Relaxed structures from a DFT study of the ligand transfer F* + Hacac → acac* + HF, which hands acac to a top Al atom (originally bonded to 6 F) on α-AlF3(01-12) at its sixfold site

They can include metastable forms and reference structures, such as a clean host or a free molecule. Learned potentials proposed many of the starting structures, and made any amorphous part.

A slab (Al48C5F143H7O2), relaxed in r2SCAN+rVV10 with the first 56 atoms held:
205
Lattice="13.872 0 0 0.5614 13.8607 0 0 0 30" pbc="T T F"
F 6.68 0.451 6
F 13.616 0.451 6.001
F 3.353 3.916 6
F 10.285 3.914 6.001
F 6.958 7.379 6.001
F 13.898 7.383 6
F 3.633 10.847 6
F 10.57 10.849 6
F 1.965 0.369 7.363
F 8.901 0.369 7.363
F 3.991 1.794 7.396
F 10.927 1.794 7.397
F 5.574 3.834 7.363
F 12.509 3.834 7.362
F 0.663 5.26 7.395
F 7.6 5.259 7.396
F 2.246 7.3 7.363
F 9.181 7.299 7.362
F 4.272 8.725 7.396
F 11.207 8.725 7.395
F 5.854 10.765 7.363
F 12.791 10.765 7.363
F 0.944 12.19 7.396
F 7.88 12.19 7.396
Al 0.153 0.141 7.579
Al 7.089 0.141 7.579
Al 3.762 3.606 7.579
Al 10.697 3.606 7.58
Al 0.434 7.072 7.579
Al 7.37 7.071 7.579
Al 4.042 10.536 7.579
Al 10.978 10.537 7.579
Al 3.605 0.18 7.966
Al 10.541 0.18 7.967
Al 0.277 3.646 7.966
Al 7.214 3.645 7.967
Al 3.886 7.111 7.966
Al 10.822 7.111 7.965
Al 0.559 10.576 7.966
Al 7.494 10.576 7.966
F 6.93 1.913 8.076
F 13.866 1.913 8.076
F 2.002 3.298 8.083
F 8.938 3.297 8.086
F 3.603 5.378 8.076
F 10.539 5.378 8.075
F 5.611 6.763 8.085
F 12.546 6.763 8.082
F 7.211 8.843 8.075
F 14.147 8.843 8.077
F 2.283 10.227 8.084
F 9.219 10.228 8.083
F 3.883 12.308 8.076
F 10.819 12.308 8.077
F 5.891 13.693 8.084
F 12.827 13.693 8.084
F 4.143 3.338 9.419
F 0.815 6.804 9.421
F 7.746 6.809 9.424
F 4.421 10.271 9.424
F 11.358 10.263 9.416
F 1.098 13.726 9.419
F 8.027 13.732 9.422
F 11.054 3.361 9.465
F 3.294 0.604 9.616
F 10.223 0.599 9.613
F 6.92 4.073 9.618
F 13.846 4.071 9.614
F 3.571 7.539 9.615
F 10.508 7.518 9.618
F 7.177 11.001 9.615
F 14.117 11.002 9.615
F 5.46 0.6 10.885
F 12.397 0.582 10.873
F 0.686 2.007 10.868
F 7.606 2.015 10.88
F 2.137 4.067 10.867
F 4.275 5.487 10.881
F 11.213 5.475 10.943
F 5.734 7.535 10.877
F 12.674 7.526 10.867
F 0.947 8.946 10.88
F 7.879 8.951 10.882
F 2.411 10.995 10.876
F 9.342 10.994 10.874
F 4.558 12.413 10.885
F 11.492 12.4 10.858
F 9.074 4.064 10.955
Al 0.277 0.276 11.131
Al 7.214 0.278 11.137
Al 3.883 3.744 11.134
Al 0.549 7.202 11.136
Al 7.487 7.209 11.141
Al 4.161 10.674 11.139
Al 11.096 10.668 11.127
Al 10.828 3.732 11.237
Al 3.745 0.283 11.35
Al 10.681 0.267 11.338
Al 0.425 3.739 11.347
Al 4.022 7.214 11.349
Al 0.697 10.674 11.347
Al 7.63 10.678 11.349
Al 7.353 3.749 11.356
Al 10.959 7.206 11.355
F 3.492 2.044 11.614
F 10.433 2.01 11.624
F 5.594 3.42 11.593
F 12.565 3.389 11.607
F 7.091 5.516 11.613
F 14.047 5.504 11.618
F 2.269 6.892 11.613
F 9.201 6.898 11.619
F 3.772 8.978 11.616
F 10.707 8.978 11.598
F 5.876 10.356 11.617
F 12.815 10.352 11.611
F 7.379 12.44 11.615
F 14.325 12.437 11.617
F 2.554 13.812 11.615
F 9.487 13.802 11.61
F 6.922 0.741 12.88
F 13.835 0.745 12.868
F 3.586 4.209 12.874
F 7.169 7.683 12.876
F 14.114 7.679 12.872
F 3.853 11.141 12.88
F 10.784 11.134 12.866
F 10.596 4.128 12.979
F 4.14 0.011 13.07
F 0.863 3.455 13.054
F 7.675 3.468 13.072
F 4.407 6.948 13.072
F 11.367 6.999 13.066
F 1.1 10.404 13.067
F 8.01 10.406 13.074
F 11.619 13.781 13.053
F 11.21 2.052 14.279
F 12.726 4.102 14.348
F 2.131 0.648 14.406
F 4.274 2.144 14.417
F 0.961 5.619 14.402
F 7.859 5.623 14.423
F 2.394 7.586 14.424
F 9.323 7.608 14.413
F 4.536 9.083 14.419
F 11.499 9.083 14.444
F 12.951 11.043 14.379
F 1.242 12.545 14.408
F 8.15 12.537 14.406
Al 0.393 0.425 14.506
Al 7.306 0.414 14.53
F 9.062 0.606 14.513
Al 3.982 3.885 14.524
F 5.717 4.11 14.462
Al 0.65 7.351 14.518
Al 7.587 7.355 14.521
Al 4.257 10.817 14.528
Al 11.207 10.809 14.506
F 6.002 11.035 14.457
Al 10.988 3.81 14.757
Al 3.888 0.403 14.905
Al 10.848 0.395 14.854
Al 0.555 3.869 14.882
Al 7.499 3.862 14.91
Al 4.156 7.333 14.912
Al 11.089 7.317 14.901
Al 0.832 10.8 14.896
Al 7.775 10.793 14.913
F 9.239 3.514 15.008
F 10.755 5.574 15.04
F 5.68 0.073 15.098
F 12.644 0.065 15.095
F 7.158 2.047 15.141
F 0.254 2.055 15.14
F 2.361 3.55 15.096
F 3.839 5.536 15.125
F 5.955 7.037 15.1
F 12.908 7.025 15.113
F 0.524 9.005 15.129
F 7.452 9.001 15.141
F 2.629 10.499 15.118
F 9.579 10.493 15.083
F 11.099 12.447 15.144
F 4.125 12.464 15.125
F 3.594 0.805 16.494
O 10.613 0.823 16.543
O 11.337 3.448 16.461
F 0.329 4.286 16.486
F 7.224 4.265 16.506
F 3.867 7.748 16.498
F 10.813 7.729 16.499
F 0.5 11.239 16.476
F 7.534 11.221 16.505
C 11.204 0.848 17.694
C 11.593 3.299 17.687
H 12.622 12.772 17.781
H 11.464 5.394 18.042
C 11.617 2.025 18.293
H 10.981 12.869 18.411
C 11.939 13.392 18.374
C 11.917 4.511 18.491
H 13.002 4.644 18.462
H 11.974 1.97 19.312
H 12.343 13.492 19.378
H 11.607 4.4 19.528

A slab (Al48C5F143H7O2), relaxed in r2SCAN+rVV10 with the first 56 atoms held:
205
Lattice="13.872 0 0 0.5614 13.8607 0 0 0 30" pbc="T T F"
F 6.68 0.451 6
F 13.616 0.451 6.001
F 3.353 3.916 6
F 10.285 3.914 6.001
F 6.958 7.379 6.001
F 13.898 7.383 6
F 3.633 10.847 6
F 10.57 10.849 6
F 1.965 0.369 7.363
F 8.901 0.369 7.363
F 3.991 1.794 7.396
F 10.927 1.794 7.397
F 5.574 3.834 7.363
F 12.509 3.834 7.362
F 0.663 5.26 7.395
F 7.6 5.259 7.396
F 2.246 7.3 7.363
F 9.181 7.299 7.362
F 4.272 8.725 7.396
F 11.207 8.725 7.395
F 5.854 10.765 7.363
F 12.791 10.765 7.363
F 0.944 12.19 7.396
F 7.88 12.19 7.396
Al 0.153 0.141 7.579
Al 7.089 0.141 7.579
Al 3.762 3.606 7.579
Al 10.697 3.606 7.58
Al 0.434 7.072 7.579
Al 7.37 7.071 7.579
Al 4.042 10.536 7.579
Al 10.978 10.537 7.579
Al 3.605 0.18 7.966
Al 10.541 0.18 7.967
Al 0.277 3.646 7.966
Al 7.214 3.645 7.967
Al 3.886 7.111 7.966
Al 10.822 7.111 7.965
Al 0.559 10.576 7.966
Al 7.494 10.576 7.966
F 6.93 1.913 8.076
F 13.866 1.913 8.076
F 2.002 3.298 8.083
F 8.938 3.297 8.086
F 3.603 5.378 8.076
F 10.539 5.378 8.075
F 5.611 6.763 8.085
F 12.546 6.763 8.082
F 7.211 8.843 8.075
F 14.147 8.843 8.077
F 2.283 10.227 8.084
F 9.219 10.228 8.083
F 3.883 12.308 8.076
F 10.819 12.308 8.077
F 5.891 13.693 8.084
F 12.827 13.693 8.084
F 4.142 3.339 9.418
F 0.815 6.804 9.421
F 7.746 6.809 9.425
F 4.421 10.271 9.424
F 11.358 10.263 9.416
F 1.098 13.727 9.419
F 8.027 13.732 9.422
F 11.054 3.361 9.466
F 3.294 0.604 9.616
F 10.223 0.599 9.612
F 6.921 4.074 9.618
F 13.845 4.072 9.613
F 3.571 7.539 9.614
F 10.509 7.518 9.618
F 7.177 11.001 9.614
F 14.116 11.002 9.615
F 5.46 0.6 10.884
F 12.396 0.582 10.872
F 0.686 2.007 10.867
F 7.606 2.015 10.88
F 2.137 4.067 10.866
F 4.276 5.487 10.879
F 11.213 5.475 10.944
F 5.734 7.536 10.878
F 12.675 7.526 10.868
F 0.947 8.947 10.88
F 7.879 8.951 10.883
F 2.41 10.995 10.876
F 9.342 10.995 10.875
F 4.557 12.413 10.884
F 11.491 12.4 10.858
F 9.074 4.065 10.956
Al 0.277 0.276 11.13
Al 7.213 0.279 11.136
Al 3.883 3.745 11.133
Al 0.55 7.203 11.137
Al 7.487 7.209 11.142
Al 4.161 10.674 11.139
Al 11.096 10.667 11.128
Al 10.828 3.732 11.238
Al 3.745 0.283 11.349
Al 10.68 0.267 11.337
Al 0.425 3.739 11.346
Al 4.022 7.214 11.349
Al 0.696 10.674 11.347
Al 7.629 10.678 11.349
Al 7.354 3.749 11.356
Al 10.96 7.206 11.356
F 3.493 2.045 11.614
F 10.432 2.01 11.624
F 5.594 3.42 11.592
F 12.565 3.388 11.607
F 7.091 5.516 11.614
F 14.047 5.505 11.617
F 2.269 6.892 11.612
F 9.201 6.898 11.619
F 3.772 8.978 11.616
F 10.707 8.977 11.599
F 5.875 10.357 11.617
F 12.815 10.353 11.612
F 7.379 12.441 11.614
F 14.325 12.437 11.617
F 2.554 13.813 11.615
F 9.487 13.802 11.609
F 6.921 0.742 12.879
F 13.834 0.746 12.867
F 3.586 4.211 12.872
F 7.171 7.685 12.877
F 14.115 7.681 12.872
F 3.85 11.141 12.88
F 10.784 11.132 12.867
F 10.597 4.126 12.981
F 4.141 0.009 13.069
F 0.861 3.456 13.053
F 7.675 3.47 13.072
F 4.408 6.948 13.071
F 11.366 6.999 13.067
F 1.098 10.405 13.069
F 8.011 10.405 13.074
F 11.619 13.78 13.051
F 11.211 2.051 14.279
F 2.13 0.647 14.404
F 4.277 2.144 14.41
F 12.726 4.104 14.354
F 0.963 5.62 14.401
F 7.86 5.626 14.425
F 2.395 7.588 14.422
F 9.324 7.611 14.419
F 4.534 9.083 14.419
F 11.497 9.082 14.449
F 12.949 11.041 14.384
F 1.24 12.545 14.409
F 8.149 12.538 14.4
Al 0.392 0.425 14.505
Al 7.306 0.415 14.528
F 9.062 0.607 14.51
Al 3.983 3.885 14.522
F 5.718 4.111 14.461
Al 0.653 7.351 14.517
Al 7.588 7.357 14.523
Al 4.255 10.818 14.528
Al 11.204 10.808 14.508
F 6 11.035 14.45
Al 10.988 3.808 14.761
Al 3.888 0.404 14.904
Al 10.848 0.395 14.851
Al 0.557 3.87 14.881
Al 7.499 3.864 14.91
Al 4.157 7.332 14.911
Al 11.091 7.314 14.904
Al 0.831 10.801 14.898
Al 7.772 10.796 14.912
F 9.238 3.512 15.008
F 10.753 5.572 15.04
F 5.68 0.074 15.099
F 12.643 0.066 15.094
F 7.157 2.048 15.14
F 0.255 2.056 15.139
F 2.363 3.548 15.089
F 3.84 5.536 15.124
F 5.955 7.039 15.099
F 12.91 7.023 15.11
F 0.524 9.004 15.131
F 7.452 9.004 15.145
F 2.628 10.5 15.119
F 9.576 10.497 15.089
F 11.096 12.448 15.143
F 4.125 12.465 15.128
F 3.596 0.81 16.492
O 10.612 0.822 16.54
O 11.332 3.443 16.464
F 0.335 4.289 16.485
F 7.227 4.265 16.506
F 3.869 7.746 16.498
F 10.818 7.725 16.501
F 0.499 11.24 16.478
F 7.524 11.232 16.501
C 11.194 0.843 17.694
C 11.574 3.294 17.695
H 12.622 12.772 17.785
H 12.772 4.969 18.1
C 11.6 2.02 18.3
H 11.051 5.24 18.328
H 10.972 12.856 18.391
C 11.927 13.385 18.371
C 11.856 4.519 18.491
H 11.948 1.964 19.321
H 12.316 13.484 19.381
H 11.966 4.313 19.552

A slab (Al48C5F143H7O2), relaxed in r2SCAN+rVV10 with the first 56 atoms held:
205
Lattice="13.872 0 0 0.5614 13.8607 0 0 0 30" pbc="T T F"
F 6.68 0.451 6
F 13.616 0.451 6.001
F 3.353 3.916 6
F 10.285 3.914 6.001
F 6.958 7.379 6.001
F 13.898 7.383 6
F 3.633 10.847 6
F 10.57 10.849 6
F 1.965 0.369 7.363
F 8.901 0.369 7.363
F 3.991 1.794 7.396
F 10.927 1.794 7.397
F 5.574 3.834 7.363
F 12.509 3.834 7.362
F 0.663 5.26 7.395
F 7.6 5.259 7.396
F 2.246 7.3 7.363
F 9.181 7.299 7.362
F 4.272 8.725 7.396
F 11.207 8.725 7.395
F 5.854 10.765 7.363
F 12.791 10.765 7.363
F 0.944 12.19 7.396
F 7.88 12.19 7.396
Al 0.153 0.141 7.579
Al 7.089 0.141 7.579
Al 3.762 3.606 7.579
Al 10.697 3.606 7.58
Al 0.434 7.072 7.579
Al 7.37 7.071 7.579
Al 4.042 10.536 7.579
Al 10.978 10.537 7.579
Al 3.605 0.18 7.966
Al 10.541 0.18 7.967
Al 0.277 3.646 7.966
Al 7.214 3.645 7.967
Al 3.886 7.111 7.966
Al 10.822 7.111 7.965
Al 0.559 10.576 7.966
Al 7.494 10.576 7.966
F 6.93 1.913 8.076
F 13.866 1.913 8.076
F 2.002 3.298 8.083
F 8.938 3.297 8.086
F 3.603 5.378 8.076
F 10.539 5.378 8.075
F 5.611 6.763 8.085
F 12.546 6.763 8.082
F 7.211 8.843 8.075
F 14.147 8.843 8.077
F 2.283 10.227 8.084
F 9.219 10.228 8.083
F 3.883 12.308 8.076
F 10.819 12.308 8.077
F 5.891 13.693 8.084
F 12.827 13.693 8.084
F 4.141 3.337 9.423
F 11.072 3.342 9.422
F 0.812 6.8 9.416
F 7.748 6.804 9.423
F 4.428 10.266 9.423
F 11.355 10.271 9.426
F 8.005 13.736 9.415
F 1.053 13.751 9.464
F 3.335 0.601 9.62
F 10.281 0.615 9.616
F 6.892 4.073 9.613
F 13.827 4.06 9.612
F 3.574 7.531 9.617
F 10.505 7.533 9.616
F 7.189 11 9.617
F 14.124 10.993 9.618
F 5.473 0.615 10.934
F 0.662 2.007 10.903
F 7.598 2.019 10.882
F 2.126 4.057 10.862
F 9.055 4.071 10.869
F 4.271 5.474 10.888
F 11.201 5.479 10.891
F 5.737 7.525 10.879
F 12.668 7.525 10.875
F 0.952 8.934 10.868
F 7.89 8.944 10.878
F 2.425 10.98 10.879
F 9.354 10.994 10.893
F 4.605 12.4 10.889
F 11.509 12.41 10.899
Al 7.209 0.273 11.138
F 12.396 0.588 11.057
Al 3.87 3.732 11.141
Al 10.806 3.74 11.137
Al 0.551 7.199 11.132
Al 7.488 7.208 11.139
Al 4.174 10.668 11.14
Al 11.11 10.671 11.144
Al 0.303 0.262 11.231
Al 0.409 3.735 11.342
Al 7.343 3.749 11.344
Al 7.638 10.674 11.349
Al 3.76 0.268 11.371
Al 10.66 0.279 11.356
Al 4.023 7.203 11.352
Al 10.957 7.209 11.352
Al 0.71 10.661 11.353
F 9.471 13.779 11.511
F 3.49 2.034 11.623
F 10.399 2.047 11.605
F 5.593 3.421 11.613
F 12.519 3.421 11.609
F 7.097 5.513 11.616
F 14.029 5.506 11.592
F 2.269 6.881 11.612
F 9.202 6.889 11.616
F 3.782 8.967 11.62
F 10.711 8.972 11.621
F 5.89 10.332 11.616
F 12.822 10.334 11.611
F 7.372 12.434 11.621
F 14.331 12.406 11.639
F 2.6 13.754 11.572
F 7.045 0.735 12.909
F 3.56 4.189 12.882
F 10.475 4.182 12.88
F 7.181 7.68 12.881
F 14.109 7.656 12.868
F 3.874 11.136 12.879
F 10.815 11.136 12.889
F 0.201 0.686 12.957
F 0.815 3.519 13.047
F 4.155 0.015 13.098
F 10.743 0.032 13.11
F 7.737 3.489 13.065
F 4.422 6.918 13.07
F 11.337 6.921 13.073
F 1.103 10.336 13.062
F 8.031 10.383 13.067
F 5.706 4.123 14.393
F 12.619 4.115 14.366
F 0.934 5.597 14.421
F 7.861 5.618 14.424
F 2.403 7.546 14.395
F 9.331 7.563 14.433
F 11.499 9.047 14.401
F 4.582 9.058 14.384
F 6.033 11.021 14.442
F 12.967 10.994 14.439
F 1.31 12.443 14.394
F 8.204 12.529 14.352
F 2.177 0.644 14.515
F 4.286 2.144 14.497
F 11.129 2.124 14.53
Al 3.96 3.875 14.534
Al 10.893 3.879 14.527
Al 0.655 7.326 14.511
Al 7.586 7.356 14.528
Al 4.285 10.795 14.521
Al 11.23 10.78 14.527
Al 7.335 0.397 14.579
F 13.122 13.773 14.628
Al 0.42 0.34 14.756
Al 10.891 0.338 14.94
F 9.06 0.589 14.936
Al 0.518 3.838 14.879
Al 7.455 3.874 14.896
Al 4.16 7.325 14.902
Al 11.102 7.313 14.913
Al 0.879 10.764 14.895
Al 7.803 10.795 14.893
Al 3.892 0.381 14.963
F 0.147 2.102 14.993
F 5.715 0.049 15.11
F 7.147 2.076 15.093
F 2.333 3.55 15.102
F 9.257 3.572 15.11
F 3.848 5.524 15.147
F 10.77 5.521 15.149
F 5.963 7.026 15.113
F 12.897 7.002 15.093
F 0.542 8.959 15.125
F 2.677 10.423 15.11
F 9.593 10.45 15.081
F 7.471 9 15.152
F 4.161 12.426 15.159
F 11.084 12.397 15.218
O 0.391 0.136 16.526
F 0.204 4.256 16.464
F 7.162 4.263 16.49
F 10.821 7.749 16.496
F 3.86 7.774 16.477
F 0.585 11.092 16.51
F 7.573 11.273 16.476
F 3.728 0.743 16.584
O 11.209 0.679 16.64
C 0.661 13.61 17.692
C 11.431 0.065 17.761
H 10.09 13.02 18.016
C 13.231 13.55 18.25
H 2.719 13.658 18.215
H 1.922 12.084 18.364
C 1.806 13.16 18.537
C 10.768 13.669 18.581
H 9.678 0.75 18.743
H 13.208 13.122 19.243
H 10.986 13.202 19.537
H 1.623 13.315 19.598
